Relaxed point defects in MgAl2GeN4 (I-42m)

Each is one defect in a periodic cell, named by the atoms that it adds and removes. Nearby atoms may have rearranged, and its site needn't be the most stable one. Unless it was free, the lattice is the bulk crystal's, which may come from another functional.

Mg in place of one N atom (Al20Ge10Mg11N39, charge -3), loosely relaxed in r2SCAN:
80
Lattice="-4.5014 0 8.7158 -9.0028 4.5014 0 -6.7521 -6.7521 -4.3579" pbc="T T T"
N -10.036 -3.473 -3.268
N -7.942 -5.574 -3.177
Al -11.183 -4.549 -2.205
Al -13.272 -2.228 -2.16
Al -9.058 -2.21 -2.248
Al -11.274 0.004 -2.224
Al -6.709 -4.261 -2.117
Mg -15.654 -2.162 -1.766
N -10.184 -5.754 -1.165
N -12.146 -3.39 -1.158
N -7.918 -3.149 -1.157
N -10.235 -1.19 -1.218
N -5.725 -1.189 -1.184
N -12.346 1.171 -1.199
N -7.817 1.171 -1.167
Mg -13.668 -0.145 -0.105
Mg -9.001 -0.074 -0.076
Mg -8.857 -4.614 -0.018
Mg -13.602 -4.351 -0.022
Ge -11.193 -2.268 -0.006
Ge -6.756 -2.243 -0.004
Mg -4.556 -0.02 -0.035
Ge -11.3 2.201 -0.046
Ge -6.79 2.213 0.028
Ge -15.374 -1.856 0.477
N -3.414 -1.247 1.028
N -10.223 1.084 0.997
N -10.133 -3.327 1.132
N -12.226 -1.218 1.135
N -5.711 -3.233 1.168
N -7.799 -1.17 1.152
N -5.699 1.177 1.158
N -7.83 3.28 1.162
N -14.655 -3.422 1.454
N -16.918 -1.142 1.469
Al -2.38 -0.097 2.089
Al -11.257 0.01 2.138
Al -9.071 2.091 2.091
Al -11.236 -4.475 2.165
Al -4.507 -2.252 2.17
Al -13.501 -2.182 2.172
Al -8.979 -2.247 2.181
Al -15.696 0.009 2.211
Al -6.743 -0.006 2.198
Al -18.053 -2.264 2.262
N -10.264 3.21 2.842
N -10.114 -5.541 3.247
N -17.01 -3.517 3.247
N -12.405 -3.426 3.212
N -7.925 -3.392 3.24
N -10.038 -1.004 3.179
N -5.541 -1.043 3.23
N -7.949 1.043 3.202
N -12.436 1.075 3.205
N -14.49 -1.003 3.291
Mg -15.715 -2.282 4.233
Ge -13.457 -4.515 4.325
Ge -9.002 -4.484 4.335
Mg -11.255 -2.186 4.297
Mg -11.197 2.323 4.325
Mg -6.748 -2.224 4.382
Ge -9.002 0.016 4.361
Ge -4.502 0.021 4.377
Ge -13.481 0.051 4.377
N -10.047 -3.335 5.394
N -16.849 -1.05 5.366
N -12.443 -1.028 5.492
N -7.952 -1.025 5.518
N -14.548 1.087 5.521
N -10.069 1.052 5.506
N -5.57 1.087 5.494
N -12.462 3.451 5.528
Al -9.021 -2.249 6.521
Al -11.262 0 6.515
Al -6.756 0.021 6.531
Al -13.504 2.25 6.541
Al -9.023 2.193 6.607
N -5.722 -1.215 7.55
N -7.799 1.136 7.619
Mg -4.529 -0.007 8.66

Mg in place of one N atom (Al20Ge10Mg11N39, charge +2, atomic moments summing to 0.5 μB), relaxed in r2SCAN:
80
Lattice="-4.5014 0 8.7158 -9.0028 4.5014 0 -6.7521 -6.7521 -4.3579" pbc="T T T"
N -7.905 -5.559 -3.171
N -10.036 -3.46 -3.204
Al -6.878 -4.111 -2.382
Al -13.111 -2.387 -2.392
Al -11.199 -4.544 -2.161
Al -9.044 -2.192 -2.182
Al -11.227 0.04 -2.184
Mg -15.515 -2.01 -2.053
N -12.337 1.18 -1.157
N -10.186 -5.711 -1.106
N -12.228 -3.338 -1.12
N -7.848 -3.226 -1.124
N -10.221 -1.174 -1.147
N -5.701 -1.193 -1.145
N -7.814 1.196 -1.129
Mg -13.577 -0.072 -0.056
Mg -13.501 -4.488 0.036
Mg -8.97 -4.51 0.039
Ge -11.213 -2.236 0.027
Ge -6.742 -2.213 0.025
Mg -9.003 -0.008 0.011
Mg -4.518 -0.021 0.032
Ge -11.278 2.231 -0.007
Ge -6.753 2.212 0.004
Ge -15.659 -2.204 0.303
N -5.703 -3.313 1.125
N -12.314 -1.207 1.131
N -10.207 1.203 1.135
N -10.176 -3.284 1.167
N -7.786 -1.174 1.165
N -3.308 -1.217 1.153
N -5.703 1.214 1.18
N -7.807 3.352 1.182
N -14.671 -3.39 1.328
N -16.846 -1.184 1.294
Al -11.23 -4.48 2.182
Al -18.023 -2.263 2.235
Al -4.505 -2.267 2.183
Al -13.458 -2.25 2.217
Al -8.981 -2.221 2.189
Al -15.741 0.04 2.219
Al -11.269 0.021 2.159
Al -6.74 0.001 2.212
Al -2.337 -0.036 2.217
Al -9.017 2.154 2.211
N -10.045 -5.523 3.226
N -7.933 -3.406 3.222
N -14.501 -1.015 3.189
N -10.036 -0.995 3.171
N -5.532 -1.046 3.219
N -12.432 1.074 3.214
N -7.93 1.056 3.239
N -10.007 3.481 3.231
N -16.966 -3.47 3.258
N -12.417 -3.455 3.253
Ge -13.51 -4.503 4.343
Ge -8.982 -4.466 4.333
Mg -15.662 -2.252 4.254
Mg -11.237 -2.146 4.284
Mg -6.739 -2.226 4.375
Ge -13.482 0.028 4.357
Ge -9.004 0.01 4.37
Ge -4.503 -0.006 4.395
Mg -11.236 2.269 4.384
N -10.012 -3.332 5.428
N -16.846 -1.013 5.417
N -12.451 -1.043 5.508
N -7.945 -1.027 5.506
N -10.057 1.049 5.527
N -14.537 1.064 5.501
N -5.539 1.06 5.539
N -12.447 3.453 5.543
Al -8.979 -2.205 6.542
Al -11.258 -0.001 6.545
Al -6.76 -0.001 6.532
Al -13.504 2.235 6.531
Al -9.017 2.184 6.61
N -5.738 -1.241 7.539
N -7.794 1.151 7.624
Mg -4.531 -0.011 8.512

Mg in place of one N atom (Al20Ge10Mg11N39, charge +4, atomic moments summing to 0.5 μB), loosely relaxed in r2SCAN:
80
Lattice="-4.5014 0 8.7158 -9.0028 4.5014 0 -6.7521 -6.7521 -4.3579" pbc="T T T"
N -8.033 -5.596 -3.278
N -10.071 -3.463 -3.227
N -12.527 -1.088 -3.116
Al -13.201 -2.707 -2.46
Al -7.188 -4.244 -2.444
Al -11.19 -4.593 -2.184
Al -9.076 -2.196 -2.208
Al -11.173 0.01 -2.167
Mg -13.744 -0.27 -1.618
N -5.751 -1.198 -1.161
N -10.183 -5.748 -1.134
N -12.234 -3.399 -1.111
N -7.904 -3.248 -1.131
N -10.226 -1.198 -1.137
N -12.374 1.135 -1.101
Ge -6.76 2.159 -0.084
Mg -9.032 -4.519 0.017
Ge -11.213 -2.287 0.017
Ge -6.803 -2.21 0
Mg -9.007 -0.01 0.005
Mg -4.534 -0.011 -0.017
Ge -11.23 2.268 0.021
Ge -15.821 -2.322 0.092
Mg -13.104 0.408 0.772
N -3.333 -1.219 1.144
N -5.712 1.2 1.143
N -7.829 3.228 1.085
N -14.691 -3.318 1.154
N -10.189 -3.325 1.175
N -5.79 -3.237 1.182
N -12.235 -1.271 1.194
N -16.824 -1.202 1.157
N -7.83 -1.191 1.168
N -10.215 1.181 1.161
Al -11.264 -4.515 2.18
Al -18.04 -2.295 2.171
Al -13.489 -2.275 2.184
Al -8.99 -2.275 2.19
Al -4.578 -2.124 2.25
Al -15.784 0.002 2.181
Al -6.783 0.015 2.189
Al -2.276 -0.019 2.171
Al -8.99 2.219 2.179
Al -11.128 -0.059 2.254
N -12.487 1.027 3.086
N -10.075 -5.591 3.206
N -16.968 -3.462 3.206
N -12.455 -3.473 3.231
N -14.557 -1.045 3.159
N -7.962 1.057 3.226
N -10.009 3.483 3.174
N -7.971 -3.486 3.254
N -9.997 -1.096 3.264
N -5.606 -1.001 3.259
Ge -9.039 -4.553 4.306
Ge -13.592 -4.518 4.272
Mg -15.715 -2.258 4.28
Mg -11.258 -2.234 4.324
Ge -13.514 -0.006 4.31
Mg -11.28 2.234 4.308
Mg -6.778 -2.25 4.367
Ge -8.982 0.003 4.382
Ge -4.514 0.006 4.39
Mg -6.746 2.21 4.385
N -12.477 -1.065 5.462
N -7.96 -1.067 5.527
N -14.563 1.035 5.471
N -10.089 1.046 5.469
N -5.553 1.037 5.54
N -12.46 3.419 5.485
N -10.081 -3.557 5.614
Al -11.284 -0.012 6.491
Al -6.757 -0.019 6.532
Al -13.512 2.229 6.509
Al -9.048 2.219 6.513
Al -9.02 -2.168 6.567
N -12.337 1.156 7.524
N -7.855 1.169 7.52
N -5.725 -1.244 7.552
Mg -13.527 4.467 8.694

Mg in place of one N atom (Al20Ge10Mg11N39, charge -2, atomic moments summing to 0.4 μB), loosely relaxed in r2SCAN:
80
Lattice="-4.5014 0 8.7158 -9.0028 4.5014 0 -6.7521 -6.7521 -4.3579" pbc="T T T"
N -7.94 -5.58 -3.169
N -10.035 -3.475 -3.247
Al -11.203 -4.539 -2.194
Al -6.722 -4.302 -2.201
Al -13.276 -2.21 -2.234
Al -9.03 -2.234 -2.229
Al -11.253 0.007 -2.221
Mg -15.656 -2.206 -1.771
N -10.19 -5.744 -1.161
N -12.2 -3.355 -1.167
N -7.857 -3.209 -1.158
N -10.222 -1.211 -1.216
N -5.719 -1.192 -1.18
N -12.349 1.164 -1.198
N -7.81 1.181 -1.156
Mg -13.623 -0.127 -0.054
Mg -9 -0.07 -0.081
Mg -8.883 -4.606 -0.003
Mg -13.579 -4.405 -0.019
Ge -11.199 -2.269 -0.007
Ge -6.754 -2.228 0
Mg -4.549 -0.009 -0.036
Ge -11.301 2.204 -0.045
Ge -6.778 2.217 0.028
Ge -15.429 -1.801 0.493
N -3.409 -1.243 1.032
N -10.232 1.076 0.991
N -10.143 -3.325 1.13
N -12.233 -1.224 1.131
N -7.804 -1.173 1.145
N -5.711 -3.238 1.153
N -5.7 1.18 1.161
N -7.83 3.283 1.172
N -14.677 -3.405 1.369
N -16.929 -1.106 1.488
Al -2.382 -0.104 2.107
Al -11.263 0.003 2.14
Al -9.083 2.066 2.088
Al -11.241 -4.477 2.167
Al -4.505 -2.255 2.17
Al -13.514 -2.189 2.156
Al -8.984 -2.241 2.178
Al -15.702 0.036 2.238
Al -6.742 -0.013 2.194
Al -18.053 -2.256 2.267
N -10.259 3.192 2.859
N -16.998 -3.504 3.249
N -12.423 -3.428 3.209
N -7.928 -3.371 3.249
N -10.043 -1.009 3.18
N -5.538 -1.047 3.227
N -7.952 1.032 3.195
N -12.441 1.066 3.205
N -10.114 -5.532 3.257
N -14.49 -1.006 3.283
Mg -15.702 -2.277 4.247
Ge -13.469 -4.512 4.331
Ge -8.995 -4.473 4.332
Mg -11.258 -2.188 4.297
Mg -11.207 2.306 4.333
Mg -6.74 -2.217 4.394
Ge -13.476 0.038 4.383
Ge -9.007 0.011 4.36
Ge -4.499 0.014 4.378
N -10.041 -3.339 5.411
N -16.837 -1.032 5.363
N -12.439 -1.038 5.506
N -7.95 -1.02 5.519
N -10.069 1.048 5.509
N -14.537 1.085 5.524
N -5.564 1.081 5.496
N -12.454 3.457 5.532
Al -9.009 -2.236 6.519
Al -11.258 0.001 6.521
Al -6.756 0.022 6.531
Al -13.498 2.254 6.544
Al -9.021 2.207 6.583
N -5.725 -1.215 7.55
N -7.798 1.156 7.607
Mg -4.531 -0.01 8.655

Al in place of one N atom (Al21Ge10Mg10N39, charge +2), loosely relaxed in r2SCAN:
80
Lattice="-4.5014 0 8.7158 -9.0028 4.5014 0 -6.7521 -6.7521 -4.3579" pbc="T T T"
N -10.025 -3.473 -3.199
N -7.893 -5.619 -3.144
Al -6.755 -4.203 -2.368
Al -13.206 -2.26 -2.379
Al -11.238 -4.509 -2.162
Al -9.008 -2.223 -2.185
Al -11.211 0.034 -2.196
Al -15.574 -2.063 -2.037
N -12.286 -3.284 -1.151
N -7.792 -3.277 -1.154
N -10.203 -1.194 -1.162
N -12.336 1.166 -1.16
N -10.213 -5.695 -1.12
N -5.699 -1.188 -1.148
N -7.82 1.205 -1.129
Mg -13.517 -4.476 0.029
Mg -8.959 -4.521 0.025
Ge -11.218 -2.24 0.008
Ge -6.736 -2.227 0.011
Mg -13.566 -0.079 -0.028
Mg -9.005 -0.018 -0.005
Mg -4.536 -0.02 0.041
Ge -11.282 2.227 -0.014
Ge -6.772 2.22 0.016
Ge -15.561 -2.127 0.39
N -10.178 -3.291 1.146
N -5.701 -3.317 1.124
N -12.306 -1.223 1.138
N -7.787 -1.182 1.147
N -3.326 -1.229 1.143
N -10.218 1.183 1.119
N -5.727 1.224 1.186
N -7.871 3.372 1.21
N -16.858 -1.182 1.317
N -14.666 -3.418 1.373
Al -11.226 -4.481 2.178
Al -18.025 -2.259 2.241
Al -13.445 -2.265 2.24
Al -4.51 -2.273 2.185
Al -8.985 -2.224 2.176
Al -15.74 0.043 2.227
Al -11.27 0.01 2.162
Al -6.75 -0.007 2.207
Al -2.384 -0.032 2.196
Al -9.03 2.118 2.19
N -10.045 -5.516 3.229
N -7.928 -3.393 3.21
N -14.49 -1.017 3.195
N -10.039 -1.002 3.171
N -5.536 -1.046 3.215
N -7.941 1.05 3.235
N -12.421 1.081 3.215
N -9.991 3.51 3.151
N -16.981 -3.468 3.278
N -12.403 -3.472 3.277
Ge -8.966 -4.454 4.325
Mg -15.659 -2.256 4.27
Mg -11.231 -2.155 4.305
Ge -13.506 -4.518 4.36
Mg -6.741 -2.223 4.376
Ge -13.472 0.031 4.361
Ge -9.01 0.006 4.374
Ge -4.514 0.002 4.391
Mg -11.214 2.297 4.371
N -9.986 -3.314 5.412
N -16.819 -0.996 5.391
N -12.444 -1.04 5.512
N -7.943 -1.02 5.507
N -14.53 1.071 5.496
N -10.06 1.059 5.524
N -5.548 1.067 5.535
N -12.445 3.463 5.532
Al -8.973 -2.203 6.539
Al -11.258 0.005 6.544
Al -6.765 0.006 6.533
Al -13.502 2.242 6.523
Al -9.026 2.179 6.633
N -5.741 -1.24 7.533
N -7.795 1.142 7.646
Mg -4.532 -0.005 8.495

Al in place of one N atom (Al21Ge10Mg10N39, charge +4), loosely relaxed in r2SCAN:
80
Lattice="-4.5014 0 8.7158 -9.0028 4.5014 0 -6.7521 -6.7521 -4.3579" pbc="T T T"
N -10.005 -3.478 -3.189
N -7.837 -5.615 -3.132
Al -6.956 -4.095 -2.365
Al -13.111 -2.44 -2.351
Al -9.038 -2.174 -2.17
Al -15.627 -2.131 -2.156
Al -11.231 0.042 -2.172
Al -11.194 -4.543 -2.149
N -12.324 1.194 -1.153
N -10.189 -5.707 -1.097
N -12.217 -3.354 -1.096
N -7.864 -3.217 -1.099
N -10.227 -1.173 -1.146
N -5.708 -1.191 -1.144
N -7.813 1.214 -1.126
Mg -13.475 -4.516 0.036
Mg -8.995 -4.483 0.038
Ge -11.206 -2.23 0.034
Ge -6.746 -2.201 0.033
Mg -13.469 0.041 0.039
Mg -9.001 -0.013 0.004
Mg -4.53 -0.011 0.017
Ge -11.267 2.241 -0.008
Ge -6.721 2.212 -0.037
Ge -15.723 -2.257 0.239
N -5.709 -3.305 1.133
N -12.313 -1.208 1.139
N -3.317 -1.212 1.145
N -10.214 1.193 1.134
N -14.659 -3.337 1.244
N -10.175 -3.272 1.173
N -16.799 -1.17 1.212
N -7.786 -1.169 1.173
N -5.716 1.246 1.181
N -7.857 3.415 1.219
Al -11.219 -4.471 2.168
Al -17.996 -2.25 2.2
Al -4.511 -2.259 2.194
Al -13.455 -2.233 2.223
Al -8.976 -2.22 2.198
Al -15.732 0.047 2.225
Al -11.261 0.007 2.178
Al -6.739 -0.002 2.213
Al -2.404 -0.033 2.209
Al -9.007 2.076 2.197
N -10.008 -5.512 3.189
N -7.935 -3.421 3.233
N -14.515 -1.025 3.2
N -10.034 -1.006 3.192
N -5.531 -1.039 3.223
N -12.436 1.069 3.207
N -9.988 3.492 3.177
N -12.409 -3.455 3.253
N -16.943 -3.435 3.252
N -7.922 1.048 3.251
Ge -13.523 -4.478 4.312
Ge -8.979 -4.477 4.339
Mg -15.664 -2.232 4.307
Mg -11.221 -2.161 4.311
Mg -6.741 -2.228 4.378
Ge -13.483 0.023 4.36
Ge -9.003 0.001 4.382
Ge -4.509 -0.008 4.404
Mg -11.254 2.247 4.379
N -10.026 -3.417 5.498
N -16.913 -1.029 5.489
N -12.443 -1.04 5.512
N -7.959 -1.042 5.512
N -14.542 1.053 5.498
N -10.046 1.071 5.524
N -12.432 3.456 5.536
N -5.534 1.051 5.558
Al -11.25 0.005 6.542
Al -6.768 -0.015 6.523
Al -13.508 2.23 6.517
Al -8.987 -2.214 6.557
Al -9.004 2.212 6.587
N -5.741 -1.246 7.528
N -7.792 1.167 7.61
Mg -4.513 -0.002 8.398

Al in place of one N atom (Al21Ge10Mg10N39, charge -2), loosely relaxed in r2SCAN:
80
Lattice="-4.5014 0 8.7158 -9.0028 4.5014 0 -6.7521 -6.7521 -4.3579" pbc="T T T"
N -8.058 -5.529 -3.308
N -10.07 -3.442 -3.287
Al -13.37 -2.388 -2.261
Al -9.05 -2.22 -2.255
Al -11.19 -4.542 -2.216
Al -6.884 -4.384 -2.249
Al -11.278 -0.02 -2.216
Al -15.591 -2.109 -1.43
N -10.175 -5.745 -1.174
N -12.178 -3.381 -1.167
N -7.89 -3.188 -1.172
N -10.226 -1.207 -1.213
N -5.727 -1.197 -1.198
N -12.369 1.14 -1.182
Mg -9.002 -0.065 -0.087
Mg -4.538 -0.04 -0.053
Mg -8.852 -4.624 -0.004
Mg -13.603 -4.35 -0.005
Ge -11.19 -2.287 -0.015
Ge -6.78 -2.22 -0.019
Mg -13.626 -0.117 0.013
Mg -0.044 -0.022 0.023
Ge -11.293 2.195 -0.047
Ge -6.739 2.151 -0.049
Ge -15.377 -1.85 0.685
N -3.393 -1.248 1.035
N -10.209 1.096 1.013
N -7.782 3.191 1.043
N -10.136 -3.34 1.132
N -12.212 -1.218 1.132
N -7.813 -1.173 1.15
N -5.674 1.15 1.137
N -5.732 -3.221 1.153
N -14.61 -3.406 1.518
N -16.922 -1.103 1.548
Al -2.355 -0.027 2.024
Al -9.005 2.124 2.033
Al -11.235 0.009 2.143
Al -11.241 -4.49 2.173
Al -8.991 -2.251 2.184
Al -13.442 -2.169 2.228
Al -4.507 -2.238 2.161
Al -6.739 -0.005 2.189
Al -18.075 -2.267 2.282
Al -15.718 0.078 2.276
N -10.143 3.34 2.751
N -16.99 -3.515 3.212
N -12.384 -3.413 3.217
N -10.041 -1.022 3.19
N -5.545 -1.046 3.226
N -12.413 1.101 3.193
N -7.945 1.053 3.193
N -10.137 -5.557 3.274
N -7.958 -3.376 3.293
N -14.487 -0.968 3.305
Ge -13.536 -4.472 4.246
Mg -15.744 -2.25 4.236
Mg -11.229 -2.21 4.333
Ge -8.994 0.014 4.345
Mg -11.146 2.388 4.26
Ge -9.032 -4.504 4.365
Mg -6.746 -2.213 4.402
Ge -4.501 0.026 4.362
Ge -13.455 0.075 4.386
N -16.921 -1.08 5.434
N -10.079 -3.409 5.48
N -12.435 -1.038 5.479
N -7.966 -1.034 5.52
N -14.554 1.08 5.53
N -10.067 1.074 5.458
N -5.57 1.081 5.49
N -12.445 3.458 5.502
Al -9.026 -2.261 6.521
Al -11.247 -0.004 6.476
Al -6.754 0.01 6.527
Al -13.492 2.254 6.531
Al -9.029 2.193 6.578
N -5.721 -1.225 7.548
N -12.306 1.142 7.507
N -7.831 1.132 7.568

Al in place of one N atom (Al21Ge10Mg10N39, charge -4), loosely relaxed in r2SCAN:
80
Lattice="-4.5014 0 8.7158 -9.0028 4.5014 0 -6.7521 -6.7521 -4.3579" pbc="T T T"
Mg -6.79 -6.743 -4.297
N -8.087 -5.539 -3.298
N -10.115 -3.439 -3.316
Al -13.399 -2.362 -2.254
Al -9.095 -2.222 -2.277
Al -11.19 -4.536 -2.213
Al -11.278 0.001 -2.22
Al -6.765 -4.298 -2.093
Al -15.627 -2.103 -1.469
N -10.181 -5.744 -1.165
N -12.188 -3.369 -1.173
N -8.043 -3.21 -1.198
N -10.244 -1.187 -1.223
N -5.715 -1.104 -1.217
N -12.31 1.161 -1.176
Ge -6.6 -2.458 -0.159
Mg -8.943 -0.127 -0.088
Ge -6.736 2.132 -0.055
Mg -8.88 -4.614 -0.001
Mg -13.617 -4.347 -0.03
Ge -11.197 -2.271 -0.019
Mg -13.674 0.009 0.012
Mg -4.532 -0.038 -0.046
Ge -11.257 2.198 -0.042
Ge -15.379 -1.814 0.656
N -3.392 -1.266 1.045
N -10.176 1.077 1.006
N -7.773 3.182 1.034
N -10.159 -3.338 1.137
N -7.738 -1.26 1.099
N -12.233 -1.202 1.126
N -5.666 1.148 1.145
N -5.702 -3.234 1.368
N -14.629 -3.401 1.479
N -16.926 -1.096 1.554
Al -2.365 -0.021 2.017
Al -8.985 2.115 2.03
Al -8.95 -2.259 2.145
Al -6.733 -0.064 2.147
Al -11.219 0.002 2.133
Al -11.258 -4.479 2.18
Al -13.461 -2.173 2.218
Al -4.483 -2.234 2.229
Al -18.085 -2.263 2.281
Al -15.716 0.072 2.335
N -10.152 3.322 2.742
N -16.997 -3.519 3.198
N -12.407 -3.412 3.214
N -10.023 -1.032 3.168
N -7.927 1.029 3.176
N -12.365 1.092 3.222
N -10.152 -5.562 3.265
N -7.976 -3.384 3.306
N -14.49 -1.006 3.333
N -5.531 -1.024 3.255
Mg -15.776 -2.253 4.244
Ge -13.542 -4.48 4.265
Mg -11.236 -2.206 4.309
Ge -8.98 -0.007 4.341
Mg -11.132 2.393 4.263
Ge -9.062 -4.492 4.359
Mg -6.754 -2.215 4.384
Ge -13.45 0.071 4.38
Ge -4.512 0.051 4.378
N -10.087 -3.381 5.426
N -16.936 -1.064 5.436
N -10.06 1.085 5.427
N -12.436 -1.038 5.479
N -7.962 -1.049 5.526
N -14.548 1.091 5.512
N -5.587 1.1 5.498
N -12.445 3.464 5.497
Al -11.244 0.014 6.467
Al -6.765 0.009 6.53
Al -13.5 2.266 6.534
Al -9.087 -2.305 6.59
Al -9.029 2.189 6.565
N -12.32 1.151 7.491
N -5.703 -1.198 7.555
N -7.839 1.139 7.559

Al in place of one N atom (Al21Ge10Mg10N39, charge +3, atomic moments summing to 0.5 μB), relaxed in r2SCAN:
80
Lattice="-4.5014 0 8.7158 -9.0028 4.5014 0 -6.7521 -6.7521 -4.3579" pbc="T T T"
N -10.016 -3.476 -3.194
N -7.872 -5.619 -3.143
Al -6.85 -4.155 -2.36
Al -13.158 -2.35 -2.359
Al -11.216 -4.526 -2.157
Al -9.023 -2.2 -2.178
Al -11.219 0.039 -2.183
Al -15.597 -2.09 -2.111
N -10.214 -1.183 -1.153
N -12.33 1.18 -1.156
N -10.202 -5.7 -1.107
N -12.252 -3.32 -1.123
N -7.826 -3.248 -1.128
N -5.703 -1.189 -1.145
N -7.817 1.211 -1.125
Mg -13.494 -4.498 0.033
Mg -8.977 -4.501 0.031
Ge -11.212 -2.235 0.022
Ge -6.741 -2.214 0.023
Mg -13.516 -0.017 0.004
Mg -9.003 -0.014 0.002
Mg -4.532 -0.014 0.03
Ge -11.275 2.234 -0.009
Ge -6.748 2.22 -0.008
Ge -15.646 -2.201 0.295
N -5.705 -3.313 1.128
N -12.312 -1.216 1.138
N -3.32 -1.22 1.146
N -10.215 1.191 1.13
N -10.177 -3.282 1.16
N -7.787 -1.176 1.16
N -5.723 1.235 1.183
N -7.865 3.393 1.214
N -14.664 -3.38 1.307
N -16.826 -1.179 1.26
Al -11.223 -4.476 2.174
Al -18.008 -2.254 2.22
Al -13.452 -2.251 2.232
Al -4.511 -2.266 2.19
Al -8.981 -2.223 2.187
Al -15.736 0.042 2.224
Al -11.267 0.009 2.171
Al -6.745 -0.004 2.21
Al -2.393 -0.032 2.206
Al -9.019 2.102 2.199
N -10.025 -5.514 3.208
N -7.932 -3.41 3.22
N -14.503 -1.022 3.198
N -10.037 -1.004 3.181
N -5.535 -1.043 3.218
N -7.932 1.05 3.243
N -12.429 1.075 3.212
N -9.983 3.51 3.176
N -16.962 -3.451 3.265
N -12.408 -3.465 3.265
Ge -13.512 -4.5 4.339
Ge -8.973 -4.465 4.334
Mg -15.662 -2.245 4.291
Mg -11.228 -2.158 4.308
Mg -6.741 -2.227 4.375
Ge -13.478 0.027 4.361
Ge -9.008 0.004 4.377
Ge -4.511 -0.004 4.397
Mg -11.236 2.271 4.376
N -16.863 -1.011 5.441
N -10.006 -3.359 5.451
N -12.445 -1.039 5.513
N -7.951 -1.031 5.508
N -14.536 1.063 5.497
N -10.053 1.065 5.524
N -5.54 1.058 5.547
N -12.437 3.46 5.534
Al -8.98 -2.207 6.546
Al -11.255 0.006 6.544
Al -6.767 -0.005 6.527
Al -13.504 2.236 6.519
Al -9.014 2.195 6.609
N -5.743 -1.245 7.53
N -7.793 1.155 7.628
Mg -4.524 -0.004 8.44

Al in place of one N atom (Al21Ge10Mg10N39, charge +1, atomic moments summing to 0.4 μB), loosely relaxed in r2SCAN:
80
Lattice="-4.5014 0 8.7158 -9.0028 4.5014 0 -6.7521 -6.7521 -4.3579" pbc="T T T"
N -7.899 -5.599 -3.166
N -10.02 -3.469 -3.224
Al -6.809 -4.185 -2.288
Al -13.182 -2.308 -2.311
Al -11.195 -4.539 -2.177
Al -9.039 -2.194 -2.201
Al -11.233 0.031 -2.202
Al -15.466 -1.97 -1.905
N -10.22 -1.173 -1.162
N -12.349 1.168 -1.165
N -10.178 -5.721 -1.125
N -12.198 -3.353 -1.143
N -7.864 -3.194 -1.14
N -5.704 -1.185 -1.15
N -7.818 1.188 -1.142
Mg -13.64 -0.139 -0.113
Mg -13.513 -4.454 0.021
Mg -8.944 -4.523 0.023
Ge -11.207 -2.251 0.008
Ge -6.756 -2.212 0.015
Mg -9.006 -0.015 -0.002
Mg -4.521 -0.023 0.03
Ge -11.285 2.22 -0.022
Ge -6.773 2.214 0.013
Ge -15.579 -2.102 0.409
N -5.713 -3.317 1.116
N -12.313 -1.219 1.116
N -3.313 -1.227 1.141
N -10.212 1.193 1.124
N -10.167 -3.294 1.159
N -7.792 -1.171 1.168
N -5.707 1.209 1.175
N -7.841 3.341 1.18
N -14.674 -3.41 1.376
N -16.88 -1.18 1.359
Al -11.277 0.013 2.147
Al -11.225 -4.488 2.179
Al -13.446 -2.257 2.225
Al -4.509 -2.273 2.169
Al -8.987 -2.226 2.19
Al -6.742 0.003 2.209
Al -2.328 -0.028 2.18
Al -15.752 0.05 2.237
Al -9.006 2.157 2.178
Al -18.043 -2.268 2.26
N -9.956 3.529 3.15
N -10.067 -5.53 3.245
N -12.406 -3.465 3.25
N -7.945 -3.399 3.236
N -14.494 -1.013 3.19
N -10.049 -1 3.171
N -5.535 -1.05 3.212
N -12.422 1.087 3.207
N -7.937 1.059 3.233
N -16.982 -3.485 3.262
Ge -13.489 -4.523 4.345
Mg -15.674 -2.264 4.254
Mg -11.24 -2.169 4.301
Ge -8.991 -4.474 4.353
Mg -6.745 -2.221 4.376
Ge -13.477 0.038 4.351
Ge -9.01 0.011 4.363
Ge -4.501 -0.002 4.38
Mg -11.201 2.309 4.352
N -10.021 -3.325 5.431
N -16.826 -1.024 5.394
N -12.451 -1.033 5.494
N -7.948 -1.021 5.504
N -14.538 1.071 5.494
N -10.063 1.058 5.512
N -5.543 1.064 5.522
N -12.443 3.454 5.527
Al -8.988 -2.209 6.533
Al -11.261 0.002 6.533
Al -6.756 0.004 6.528
Al -13.5 2.237 6.524
Al -9.026 2.176 6.623
N -5.733 -1.239 7.535
N -7.793 1.14 7.626
Mg -4.533 -0.017 8.561
